Relaxed surfaces of LaNiC2 (Amm2)

Miller indices refer to the conventional cell with roughly a = 4.0 Å, b = 4.6 Å, c = 6.2 Å. A slab's termination, or an adsorbate's site, needn't be the most stable one. Unless it was free, the lattice is the bulk crystal's, which may come from another functional.

A (111) slab with H added as an adsorbate (C12HLa6Ni6), relaxed in RPBE with the first 10 atoms held:
25
Lattice="-2.7416 5.4655 0 -4.9693 -5.4655 0 0 0 22.3372" pbc="T T F"
C -4.684 0.904 7.029
C -0.828 0.904 7.029
La -3.824 -2.867 7.502
C -7.67 0.003 7.46
C -3.815 0.003 7.46
La -2.71 2.599 7.502
Ni -5.808 -0.461 7.909
Ni -1.953 -0.461 7.909
C -5.78 -1.877 9.292
C -1.925 -1.877 9.292
C -4.947 -2.544 10.148
La -3.913 0.052 10.218
La -0.053 0.053 10.229
C -3.834 2.934 10.156
Ni -3.069 -2.969 10.584
Ni -1.953 2.487 10.553
C -1.894 1.184 12.013
C -5.803 1.151 12.056
C -1.18 0.246 12.73
C -5.01 0.283 12.763
La -5.038 -2.55 12.936
Ni -3.119 -0.112 12.948
La -3.855 2.912 12.953
Ni -6.933 -0.12 13.09
H -6.948 -1.407 14.09
